Relaxed surfaces of SrMgGe (Pnma)

Miller indices refer to the conventional cell with roughly a = 7.8 Å, b = 4.6 Å, c = 8.5 Å. A slab's termination, or an adsorbate's site, needn't be the most stable one. Unless it was free, the lattice is the bulk crystal's, which may come from another functional.

A (101) slab (8 Ge, 8 Mg and 8 Sr atoms), relaxed in r2SCAN:
24
Lattice="4.6049 0 0 0 11.6139 0 0 0 25.0211" pbc="T T F"
Sr 3.454 10.778 7.502
Sr 1.151 5.444 7.874
Ge 1.151 8.497 7.909
Mg 3.454 2.645 8.583
Ge 1.151 1.242 8.915
Mg 3.454 7.866 9.174
Ge 3.454 4.983 10.11
Mg 1.151 10.091 10.076
Mg 1.151 3.452 10.739
Sr 3.454 1.01 11.39
Sr 1.151 7.075 11.529
Ge 3.454 9.416 11.641
Ge 1.151 2.198 13.38
Sr 3.454 4.539 13.492
Sr 1.151 10.604 13.631
Mg 3.454 8.162 14.282
Mg 3.454 1.523 14.945
Ge 1.151 6.631 14.912
Mg 1.151 3.748 15.848
Ge 3.454 10.371 16.106
Mg 1.151 8.969 16.438
Ge 3.454 3.117 17.112
Sr 3.454 6.17 17.147
Sr 1.151 0.835 17.519

A (001) slab (8 Ge, 8 Mg and 8 Sr atoms), relaxed in r2SCAN:
24
Lattice="4.6049 0 0 0 7.8418 0 0 0 31.3924" pbc="T T F"
Sr 1.151 3.733 7.616
Ge 3.454 1.799 8.429
Mg 3.454 6.974 8.738
Mg 1.151 1.042 9.659
Ge 1.151 6.074 10.026
Sr 3.454 3.831 10.806
Sr 3.454 7.788 11.968
Ge 1.151 2.198 12.663
Mg 1.151 5.005 13.014
Mg 3.454 2.829 14.094
Ge 3.454 5.661 14.439
Sr 1.151 0.116 15.128
Sr 1.151 4.037 16.264
Ge 3.454 1.74 16.953
Mg 3.454 6.749 17.299
Mg 1.151 1.084 18.378
Ge 1.151 6.119 18.73
Sr 3.454 3.867 19.425
Sr 3.454 7.752 20.586
Ge 1.151 2.153 21.367
Mg 1.151 4.963 21.733
Mg 3.454 3.053 22.654
Ge 3.454 5.72 22.964
Sr 1.151 7.653 23.776

A (100) slab (8 Ge, 8 Mg and 8 Sr atoms), relaxed in r2SCAN:
24
Lattice="4.6049 0 0 0 8.5667 0 0 0 30.8474" pbc="T T F"
Sr 1.151 5.894 7.901
Mg 1.151 0.756 8.858
Ge 3.454 7.652 9.157
Ge 1.151 3.399 9.828
Mg 3.454 4.755 10.346
Sr 3.454 1.586 11.35
Sr 1.151 6.95 11.645
Mg 1.151 3.73 12.63
Ge 3.454 5.226 13.234
Ge 1.151 0.919 13.679
Mg 3.454 8.024 14.311
Sr 3.454 2.705 15.294
Sr 1.151 5.862 15.554
Mg 1.151 0.543 16.537
Ge 3.454 7.648 17.168
Ge 1.151 3.34 17.614
Mg 3.454 4.837 18.218
Sr 3.454 1.616 19.203
Sr 1.151 6.981 19.498
Mg 1.151 3.812 20.501
Ge 3.454 5.167 21.02
Ge 1.151 0.915 21.691
Mg 3.454 7.811 21.99
Sr 3.454 2.673 22.947

A (102) slab (12 Ge, 12 Mg and 12 Sr atoms), relaxed in r2SCAN:
36
Lattice="4.6049 0 0 0 17.8708 0 0 0 26.5613" pbc="T T F"
Mg 1.151 15.929 7.921
Sr 3.454 0.882 8.059
Mg 3.454 8.435 8.683
Sr 3.454 4.896 8.818
Ge 3.454 15.662 9.205
Ge 1.151 7.009 9.471
Ge 1.151 2.436 9.614
Ge 3.454 10.826 9.78
Sr 1.151 13.062 9.751
Mg 1.151 9.653 10.438
Sr 1.151 17.319 11.014
Mg 3.454 2.384 11.23
Mg 1.151 4.798 11.329
Sr 3.454 7.633 11.881
Mg 3.454 15.074 12.243
Sr 3.454 11.488 12.78
Ge 3.454 4.564 12.877
Ge 1.151 13.873 13.216
Ge 3.454 17.761 13.345
Ge 1.151 9.2 13.685
Sr 1.151 2.276 13.782
Mg 1.151 16.561 14.319
Sr 1.151 6.131 14.68
Mg 3.454 8.967 15.232
Mg 1.151 11.38 15.331
Sr 3.454 14.316 15.548
Mg 3.454 4.111 16.124
Sr 3.454 0.702 16.81
Ge 1.151 2.938 16.781
Ge 3.454 11.328 16.947
Ge 3.454 6.755 17.09
Ge 1.151 15.973 17.357
Sr 1.151 8.868 17.743
Mg 1.151 5.329 17.878
Sr 1.151 12.883 18.503
Mg 3.454 15.705 18.641
